Relaxed crystal structures

Ca3IrN3 (Cmcm), relaxed in PBE:
{"group": "Cmcm", "cell": {"a": 8.554, "b": 10.385, "c": 4.979}, "sites": [["Ca", "8g", 0.2855, 0.1165, 0.25], ["Ca", "4c", 0, 0.8937, 0.25], ["Ir", "4c", 0, 0.3054, 0.25], ["N", "8g", 0.206, 0.3782, 0.25], ["N", "4c", 0, 0.1203, 0.25]]}

Ca2MgN2 (I4/mmm), relaxed in PBE:
{"group": "I4/mmm", "cell": {"a": 3.581, "c": 13.405}, "sites": [["Mg", "2a", 0, 0, 0], ["N", "4e", 0, 0, 0.1473], ["Ca", "4e", 0, 0, 0.3309]]}

Ca2TaN3 (C2/m), relaxed in PBE:
{"group": "C2/m", "cell": {"a": 5.699, "b": 9.866, "c": 5.883, "beta": 109.07}, "sites": [["Ta", "4g", 0, 0.1677, 0], ["Ca", "2b", 0, 0.5, 0], ["Ca", "2c", 0, 0, 0.5], ["Ca", "4h", 0, 0.3357, 0.5], ["N", "4i", 0.2048, 0, 0.2139], ["N", "8j", 0.2544, 0.3164, 0.2124]]}

Ca2TaN3 (Cmc21), relaxed in PBE:
{"group": "Cmc2_1", "cell": {"a": 11.366, "b": 6.7, "c": 5.2}, "sites": [["Ca", "8b", 0.1646, 0.3357, 0.025], ["Ta", "4a", 0, 0.1591, 0.5555], ["N", "8b", 0.143, 0.3091, 0.4947], ["N", "4a", 0, 0.1253, 0.9312]]}

Ca2MoN3 (C2/m), relaxed in PBE:
{"group": "C2/m", "cell": {"a": 6.165, "b": 10.062, "c": 6.693, "beta": 103.66}, "sites": [["Ca", "4g", 0, 0.3266, 0], ["Ca", "4h", 0, 0.1971, 0.5], ["Mo", "4i", 0.1492, 0, 0.17], ["N", "8j", 0.2554, 0.1646, 0.2731], ["N", "4i", 0.8098, 0, 0.1168]]}

CaCuN (P42/mmc), relaxed in PBE:
{"group": "P4_2/mmc", "cell": {"a": 3.697, "c": 6.8}, "sites": [["Ca", "2e", 0, 0, 0.25], ["Cu", "2b", 0.5, 0.5, 0], ["N", "2c", 0, 0.5, 0]]}

CaCuN (I4/mmm), relaxed in PBE:
{"group": "I4/mmm", "cell": {"a": 8.902, "c": 4.98}, "sites": [["Cu", "8h", 0.1506, 0.1506, 0], ["N", "8i", 0.2995, 0, 0], ["Ca", "8j", 0.1832, 0.5, 0]]}
